Relaxed structures: P4/mmm CoPt(001) on P-4m2 AlInP2(100) [zincblende (110)]

10 cells of CoPt(001) on 3 of AlInP2(100), with [120] along [001]; the film is strained by +0.4% and −4.8% in the plane and +2.4% along its normal. The learned potential PET-MAD placed the film on the substrate, for up to three pairs of terminations. DFT then relaxed up to 6 Å on each side of the interface, with the rest of the substrate held and the rest of the film rigid, and the same atoms of each slab alone.

The interface (15 Al, 40 Co, 15 In, 30 P and 40 Pt atoms), relaxed in r2SCAN+rVV10:
140
Lattice="0 5.688 0 -11.9988 0 0 0 0 46.08" pbc="T T F"
P -10.004 3.938 6.602
P -6.004 3.938 6.602
P -2.005 3.938 6.602
In -8.005 5.266 7.185
In -4.005 5.266 7.185
In -0.006 5.266 7.185
P -8 1.528 8.74
P -4 1.528 8.74
P 0 1.528 8.74
Al -9.998 2.82 8.691
Al -5.999 2.82 8.691
Al -1.999 2.82 8.691
P -9.998 4.105 10.733
P -5.998 4.105 10.733
P -1.999 4.105 10.733
In -11.997 5.67 10.781
In -7.997 5.67 10.781
In -3.997 5.67 10.781
P -7.999 1.55 12.749
P -4 1.55 12.749
P 0 1.55 12.749
Al -9.999 2.844 12.749
Al -5.999 2.844 12.749
Al -2 2.844 12.749
In -7.999 0 14.749
In -4 0 14.749
In 0 0 14.749
P -9.999 4.138 14.749
P -5.999 4.138 14.749
P -2 4.138 14.749
P -7.999 1.55 16.748
P -4 1.55 16.748
P 0 1.55 16.748
Al -9.999 2.844 16.748
Al -5.999 2.844 16.748
Al -2 2.844 16.748
In -7.999 0 18.748
In -4 0 18.748
In 0 0 18.748
P -9.999 4.138 18.748
P -5.999 4.138 18.748
P -2 4.138 18.748
P -3.978 1.672 20.637
P -8.028 1.541 20.748
Al -10.087 2.778 20.686
Al -6.015 2.815 20.664
Al -1.905 2.873 20.754
P -0.002 1.428 20.928
P -1.975 4.494 22.52
P -5.89 4.134 22.587
In -8.018 5.472 22.558
In -4.05 0.265 22.67
P -9.995 3.919 22.727
In -11.806 0.058 23.36
Al -9.8 2.279 24.487
Al -6.254 3.066 24.636
Al -2.623 3.936 24.64
P -7.527 0.802 24.874
P -3.872 1.695 24.871
P -0.263 2.985 25.075
Co -11.517 1.103 25.981
Co -9.261 0.144 26.232
Co -5.667 1.247 26.209
Co -2.055 2.268 26.25
Co -8.123 2.492 26.23
Co -4.477 3.519 26.243
Co -3.29 0.043 26.284
Co -10.504 3.638 26.324
Co -6.896 4.733 26.28
Co -0.924 4.764 26.267
Pt -9.881 1.847 28.089
Pt -6.287 2.98 28.102
Pt -0.287 2.961 28.114
Pt -8.693 4.142 28.133
Pt -2.681 4.084 28.141
Pt -5.088 5.244 28.128
Pt -7.481 0.721 28.175
Pt -1.491 0.691 28.175
Pt -3.897 1.822 28.158
Pt -11.095 5.279 28.159
Co -9.294 0.15 30.037
Co -3.269 0.12 30.038
Co -11.673 1.289 30.033
Co -5.681 1.274 30.033
Co -8.098 2.429 30.022
Co -2.088 2.405 30.042
Co -10.491 3.542 30.027
Co -4.502 3.551 30.028
Co -6.89 4.671 30.039
Co -0.884 4.668 30.025
Pt -7.487 0.703 31.93
Pt -1.488 0.703 31.93
Pt -9.887 1.841 31.93
Pt -3.888 1.841 31.93
Pt -6.287 2.978 31.93
Pt -0.288 2.978 31.93
Pt -8.687 4.116 31.93
Pt -2.688 4.116 31.93
Pt -11.087 5.253 31.93
Pt -5.088 5.253 31.93
Co -9.287 0.134 33.831
Co -3.288 0.134 33.831
Co -11.687 1.272 33.831
Co -5.688 1.272 33.831
Co -8.087 2.409 33.831
Co -2.088 2.409 33.831
Co -10.487 3.547 33.831
Co -4.488 3.547 33.831
Co -6.887 4.685 33.831
Co -0.888 4.685 33.831
Pt -7.487 0.703 35.731
Pt -1.488 0.703 35.731
Pt -9.887 1.841 35.731
Pt -3.888 1.841 35.731
Pt -6.287 2.978 35.731
Pt -0.288 2.978 35.731
Pt -8.687 4.116 35.731
Pt -2.688 4.116 35.731
Pt -11.087 5.253 35.731
Pt -5.088 5.253 35.731
Co -9.287 0.134 37.631
Co -3.288 0.134 37.631
Co -11.687 1.272 37.631
Co -5.688 1.272 37.631
Co -8.087 2.409 37.631
Co -2.088 2.409 37.631
Co -10.487 3.547 37.631
Co -4.488 3.547 37.631
Co -6.887 4.685 37.631
Co -0.888 4.685 37.631
Pt -7.487 0.703 39.532
Pt -1.488 0.703 39.532
Pt -9.887 1.841 39.532
Pt -3.888 1.841 39.532
Pt -6.287 2.978 39.532
Pt -0.288 2.978 39.532
Pt -8.687 4.116 39.532
Pt -2.688 4.116 39.532
Pt -11.087 5.253 39.532
Pt -5.088 5.253 39.532

The strained slab of P4/mmm CoPt(001) alone (40 Co and 40 Pt atoms), relaxed in r2SCAN+rVV10:
80
Lattice="0 5.688 0 -11.9988 0 0 0 0 26.88" pbc="T T F"
Co -9.298 0.147 6.807
Co -3.26 0.144 6.807
Co -11.698 1.284 6.807
Co -5.66 1.282 6.807
Co -8.059 2.42 6.808
Co -2.099 2.422 6.807
Co -10.459 3.557 6.807
Co -4.498 3.56 6.807
Co -6.898 4.697 6.807
Co -0.86 4.695 6.807
Pt -7.479 0.715 8.675
Pt -1.48 0.715 8.688
Pt -9.879 1.852 8.675
Pt -3.879 1.852 8.688
Pt -6.279 2.99 8.688
Pt -0.28 2.99 8.675
Pt -8.679 4.127 8.688
Pt -2.679 4.127 8.675
Pt -11.079 5.265 8.688
Pt -5.079 5.265 8.675
Co -9.277 0.145 10.582
Co -3.282 0.146 10.582
Co -11.676 1.283 10.582
Co -5.681 1.284 10.582
Co -8.081 2.421 10.582
Co -2.077 2.42 10.582
Co -10.481 3.559 10.582
Co -4.477 3.558 10.582
Co -6.877 4.696 10.582
Co -0.882 4.697 10.582
Pt -7.479 0.715 12.49
Pt -1.48 0.715 12.49
Pt -9.879 1.852 12.49
Pt -3.879 1.852 12.49
Pt -6.279 2.99 12.49
Pt -0.28 2.99 12.49
Pt -8.679 4.127 12.49
Pt -2.679 4.127 12.49
Pt -11.079 5.265 12.49
Pt -5.079 5.265 12.49
Co -9.279 0.146 14.39
Co -3.279 0.146 14.39
Co -11.678 1.283 14.39
Co -5.679 1.283 14.39
Co -8.079 2.421 14.39
Co -2.079 2.421 14.39
Co -10.479 3.558 14.39
Co -4.479 3.558 14.39
Co -6.879 4.696 14.39
Co -0.88 4.696 14.39
Pt -7.479 0.715 16.291
Pt -1.48 0.715 16.291
Pt -9.879 1.852 16.291
Pt -3.879 1.852 16.291
Pt -6.279 2.99 16.291
Pt -0.28 2.99 16.291
Pt -8.679 4.127 16.291
Pt -2.679 4.127 16.291
Pt -11.079 5.265 16.291
Pt -5.079 5.265 16.291
Co -9.279 0.146 18.191
Co -3.279 0.146 18.191
Co -11.678 1.283 18.191
Co -5.679 1.283 18.191
Co -8.079 2.421 18.191
Co -2.079 2.421 18.191
Co -10.479 3.558 18.191
Co -4.479 3.558 18.191
Co -6.879 4.696 18.191
Co -0.88 4.696 18.191
Pt -7.479 0.715 20.091
Pt -1.48 0.715 20.091
Pt -9.879 1.852 20.091
Pt -3.879 1.852 20.091
Pt -6.279 2.99 20.091
Pt -0.28 2.99 20.091
Pt -8.679 4.127 20.091
Pt -2.679 4.127 20.091
Pt -11.079 5.265 20.091
Pt -5.079 5.265 20.091

The interface (15 Al, 40 Co, 15 In, 30 P and 40 Pt atoms), relaxed in r2SCAN+rVV10:
140
Lattice="0 5.688 0 -11.9988 0 0 0 0 48" pbc="T T F"
P -8.002 1.447 7.421
P -4.002 1.447 7.421
P -0.003 1.447 7.421
Al -10.001 2.474 8.096
Al -6.002 2.474 8.096
Al -2.002 2.474 8.096
In -11.997 0.021 9.546
In -7.998 0.021 9.546
In -3.998 0.021 9.546
P -9.999 4.163 9.714
P -5.999 4.163 9.714
P -2 4.163 9.714
P -7.998 1.526 11.633
P -3.999 1.526 11.633
P 0.001 1.526 11.633
Al -9.998 2.829 11.691
Al -5.998 2.829 11.691
Al -1.999 2.829 11.691
In -7.999 0 13.662
In -4 0 13.662
In 0 0 13.662
P -9.999 4.138 13.662
P -5.999 4.138 13.662
P -2 4.138 13.662
P -7.999 1.55 15.662
P -4 1.55 15.662
P 0 1.55 15.662
Al -9.999 2.844 15.662
Al -5.999 2.844 15.662
Al -2 2.844 15.662
In -7.999 0 17.662
In -4 0 17.662
In 0 0 17.662
P -9.999 4.138 17.662
P -5.999 4.138 17.662
P -2 4.138 17.662
P -7.999 1.55 19.662
P -4 1.55 19.662
P 0 1.55 19.662
Al -9.999 2.844 19.662
Al -5.999 2.844 19.662
Al -2 2.844 19.662
In -4.018 5.594 21.529
P -1.985 4.136 21.641
In -11.956 5.649 21.614
P -9.992 4.08 21.724
P -6.032 4.107 21.675
In -8.036 5.686 21.651
P -3.942 1.365 23.527
P -8.028 1.613 23.612
P -0.007 1.577 23.553
Al -2.052 2.761 23.564
Al -5.888 2.724 23.655
Al -10.044 2.942 23.868
In -4.421 5.101 25.224
In -7.378 5.656 25.402
In -0.808 0.223 25.471
P -2.103 3.423 25.899
P -10.321 4.378 25.853
P -5.793 2.434 26.093
Co -0.25 3.998 27.246
Co -3.918 2.95 27.291
Co -2.725 5.208 27.295
Co -11.034 0.598 27.361
Co -5.198 0.679 27.373
Co -7.587 1.78 27.415
Co -1.536 1.788 27.375
Co -9.908 2.809 27.393
Co -6.39 4.119 27.381
Co -8.79 5.117 27.404
Pt -0.931 0.041 29.173
Pt -3.335 1.197 29.189
Pt -11.742 2.316 29.209
Pt -2.141 3.479 29.233
Pt -4.537 4.622 29.184
Pt -6.949 0.071 29.267
Pt -9.333 1.174 29.265
Pt -5.724 2.349 29.282
Pt -8.14 3.47 29.27
Pt -10.545 4.584 29.287
Co -11.163 0.626 31.137
Co -5.126 0.617 31.14
Co -1.537 1.754 31.126
Co -3.922 2.908 31.125
Co -0.349 4.027 31.123
Co -6.328 4.052 31.148
Co -2.738 5.183 31.123
Co -7.526 1.762 31.16
Co -9.944 2.888 31.158
Co -8.738 5.164 31.16
Pt -6.937 0.054 33.036
Pt -0.938 0.054 33.036
Pt -9.337 1.192 33.036
Pt -3.338 1.192 33.036
Pt -11.737 2.329 33.036
Pt -5.737 2.329 33.036
Pt -8.137 3.467 33.036
Pt -2.138 3.467 33.036
Pt -10.537 4.605 33.036
Pt -4.537 4.605 33.036
Co -11.137 0.623 34.936
Co -5.137 0.623 34.936
Co -7.537 1.761 34.936
Co -1.538 1.761 34.936
Co -9.937 2.898 34.936
Co -3.938 2.898 34.936
Co -6.337 4.036 34.936
Co -0.338 4.036 34.936
Co -8.737 5.173 34.936
Co -2.738 5.173 34.936
Pt -6.937 0.054 36.836
Pt -0.938 0.054 36.836
Pt -9.337 1.192 36.836
Pt -3.338 1.192 36.836
Pt -11.737 2.329 36.836
Pt -5.737 2.329 36.836
Pt -8.137 3.467 36.836
Pt -2.138 3.467 36.836
Pt -10.537 4.605 36.836
Pt -4.537 4.605 36.836
Co -11.137 0.623 38.737
Co -5.137 0.623 38.737
Co -7.537 1.761 38.737
Co -1.538 1.761 38.737
Co -9.937 2.898 38.737
Co -3.938 2.898 38.737
Co -6.337 4.036 38.737
Co -0.338 4.036 38.737
Co -8.737 5.173 38.737
Co -2.738 5.173 38.737
Pt -6.937 0.054 40.637
Pt -0.938 0.054 40.637
Pt -9.337 1.192 40.637
Pt -3.338 1.192 40.637
Pt -11.737 2.329 40.637
Pt -5.737 2.329 40.637
Pt -8.137 3.467 40.637
Pt -2.138 3.467 40.637
Pt -10.537 4.605 40.637
Pt -4.537 4.605 40.637

The interface (15 Al, 40 Co, 15 In, 30 P and 40 Pt atoms), relaxed in r2SCAN+rVV10:
140
Lattice="0 5.688 0 -11.9988 0 0 0 0 48" pbc="T T F"
P -10.004 3.938 7.354
P -6.004 3.938 7.354
P -2.005 3.938 7.354
In -8.005 5.266 7.936
In -4.005 5.266 7.936
In -0.006 5.266 7.936
Al -9.998 2.82 9.442
Al -5.999 2.82 9.442
Al -1.999 2.82 9.442
P -8 1.528 9.492
P -4 1.528 9.492
P 0 1.528 9.492
P -9.998 4.105 11.485
P -5.998 4.105 11.485
P -1.999 4.105 11.485
In -11.997 5.67 11.532
In -7.997 5.67 11.532
In -3.997 5.67 11.532
P -7.999 1.55 13.5
P -4 1.55 13.5
P 0 1.55 13.5
Al -9.999 2.844 13.5
Al -5.999 2.844 13.5
Al -2 2.844 13.5
In -7.999 0 15.5
In -4 0 15.5
In 0 0 15.5
P -9.999 4.138 15.5
P -5.999 4.138 15.5
P -2 4.138 15.5
P -7.999 1.55 17.5
P -4 1.55 17.5
P 0 1.55 17.5
Al -9.999 2.844 17.5
Al -5.999 2.844 17.5
Al -2 2.844 17.5
In -7.999 0 19.499
In -4 0 19.499
In 0 0 19.499
P -9.999 4.138 19.499
P -5.999 4.138 19.499
P -2 4.138 19.499
P -4.031 1.596 21.436
Al -1.996 2.8 21.421
P -11.959 1.607 21.461
Al -6.062 2.841 21.503
Al -9.938 2.855 21.501
P -8.008 1.475 21.594
P -1.955 4.212 23.259
In -4.072 5.584 23.268
In -11.978 0.055 23.399
P -6.059 4.101 23.529
P -10.007 4.163 23.497
In -7.987 0.076 23.804
P -3.696 1.433 25.173
Al -2.106 3.114 25.282
Al -10.588 3.337 25.618
Al -5.143 3.259 25.573
P -8.188 1.754 25.812
P -0.074 0.686 25.88
Pt -10.161 1.37 27.102
Pt -0.606 2.576 27.105
Pt -1.84 0.252 27.347
Pt -4.223 1.365 27.437
Pt -6.621 2.514 27.371
Pt -11.396 4.804 27.447
Pt -7.78 0.188 27.469
Pt -9.002 3.673 27.483
Pt -3.043 3.691 27.459
Pt -5.417 4.804 27.49
Co -0.032 0.885 29.248
Co -1.209 4.206 29.248
Co -6.023 0.84 29.311
Co -8.445 1.929 29.3
Co -2.393 1.95 29.256
Co -10.827 3.045 29.264
Co -4.84 3.068 29.299
Co -7.174 4.197 29.323
Co -9.622 5.389 29.278
Co -3.622 5.399 29.32
Pt -7.817 0.243 31.196
Pt -1.81 0.248 31.166
Pt -10.219 1.382 31.182
Pt -4.209 1.39 31.2
Pt -6.618 2.521 31.205
Pt -0.618 2.527 31.183
Pt -9.023 3.66 31.182
Pt -3.01 3.664 31.175
Pt -11.421 4.801 31.156
Pt -5.411 4.799 31.2
Co -6.016 0.816 33.081
Co -0.017 0.816 33.081
Co -8.416 1.954 33.081
Co -2.416 1.954 33.081
Co -10.816 3.091 33.081
Co -4.816 3.091 33.081
Co -7.216 4.229 33.081
Co -1.216 4.229 33.081
Co -9.616 5.367 33.081
Co -3.616 5.367 33.081
Pt -7.816 0.247 34.982
Pt -1.816 0.247 34.982
Pt -10.216 1.385 34.982
Pt -4.216 1.385 34.982
Pt -6.616 2.523 34.982
Pt -0.617 2.523 34.982
Pt -9.016 3.66 34.982
Pt -3.016 3.66 34.982
Pt -11.415 4.798 34.982
Pt -5.416 4.798 34.982
Co -6.016 0.816 36.882
Co -0.017 0.816 36.882
Co -8.416 1.954 36.882
Co -2.416 1.954 36.882
Co -10.816 3.091 36.882
Co -4.816 3.091 36.882
Co -7.216 4.229 36.882
Co -1.216 4.229 36.882
Co -9.616 5.367 36.882
Co -3.616 5.367 36.882
Pt -7.816 0.247 38.782
Pt -1.816 0.247 38.782
Pt -10.216 1.385 38.782
Pt -4.216 1.385 38.782
Pt -6.616 2.523 38.782
Pt -0.617 2.523 38.782
Pt -9.016 3.66 38.782
Pt -3.016 3.66 38.782
Pt -11.415 4.798 38.782
Pt -5.416 4.798 38.782
Co -6.016 0.816 40.683
Co -0.017 0.816 40.683
Co -8.416 1.954 40.683
Co -2.416 1.954 40.683
Co -10.816 3.091 40.683
Co -4.816 3.091 40.683
Co -7.216 4.229 40.683
Co -1.216 4.229 40.683
Co -9.616 5.367 40.683
Co -3.616 5.367 40.683

The strained slab of P4/mmm CoPt(001) alone (40 Co and 40 Pt atoms), relaxed in r2SCAN+rVV10:
80
Lattice="0 5.688 0 -11.9988 0 0 0 0 26.88" pbc="T T F"
Pt -7.816 0.251 6.842
Pt -1.817 0.251 6.842
Pt -10.216 1.388 6.842
Pt -4.217 1.388 6.842
Pt -6.617 2.526 6.842
Pt -0.617 2.526 6.842
Pt -9.016 3.663 6.842
Pt -3.017 3.663 6.842
Pt -11.416 4.801 6.842
Pt -5.417 4.801 6.842
Co -6.017 0.82 8.665
Co -0.017 0.82 8.665
Co -8.416 1.957 8.665
Co -2.417 1.957 8.665
Co -10.816 3.095 8.665
Co -4.817 3.095 8.665
Co -7.217 4.232 8.665
Co -1.217 4.232 8.665
Co -9.616 5.37 8.665
Co -3.617 5.37 8.665
Pt -7.816 0.251 10.601
Pt -1.817 0.251 10.601
Pt -10.216 1.388 10.601
Pt -4.217 1.388 10.601
Pt -6.617 2.526 10.601
Pt -0.617 2.526 10.601
Pt -9.016 3.663 10.601
Pt -3.017 3.663 10.601
Pt -11.416 4.801 10.601
Pt -5.417 4.801 10.601
Co -6.017 0.819 12.49
Co -0.017 0.819 12.49
Co -8.417 1.957 12.49
Co -2.417 1.957 12.49
Co -10.816 3.095 12.49
Co -4.817 3.095 12.49
Co -7.217 4.232 12.49
Co -1.217 4.232 12.49
Co -9.617 5.37 12.49
Co -3.617 5.37 12.49
Pt -7.817 0.251 14.39
Pt -1.817 0.251 14.39
Pt -10.216 1.388 14.39
Pt -4.217 1.388 14.39
Pt -6.617 2.526 14.39
Pt -0.617 2.526 14.39
Pt -9.017 3.663 14.39
Pt -3.017 3.663 14.39
Pt -11.416 4.801 14.39
Pt -5.417 4.801 14.39
Co -6.017 0.819 16.291
Co -0.017 0.819 16.291
Co -8.417 1.957 16.291
Co -2.417 1.957 16.291
Co -10.816 3.095 16.291
Co -4.817 3.095 16.291
Co -7.217 4.232 16.291
Co -1.217 4.232 16.291
Co -9.617 5.37 16.291
Co -3.617 5.37 16.291
Pt -7.817 0.251 18.191
Pt -1.817 0.251 18.191
Pt -10.216 1.388 18.191
Pt -4.217 1.388 18.191
Pt -6.617 2.526 18.191
Pt -0.617 2.526 18.191
Pt -9.017 3.663 18.191
Pt -3.017 3.663 18.191
Pt -11.416 4.801 18.191
Pt -5.417 4.801 18.191
Co -6.017 0.819 20.091
Co -0.017 0.819 20.091
Co -8.417 1.957 20.091
Co -2.417 1.957 20.091
Co -10.816 3.095 20.091
Co -4.817 3.095 20.091
Co -7.217 4.232 20.091
Co -1.217 4.232 20.091
Co -9.617 5.37 20.091
Co -3.617 5.37 20.091
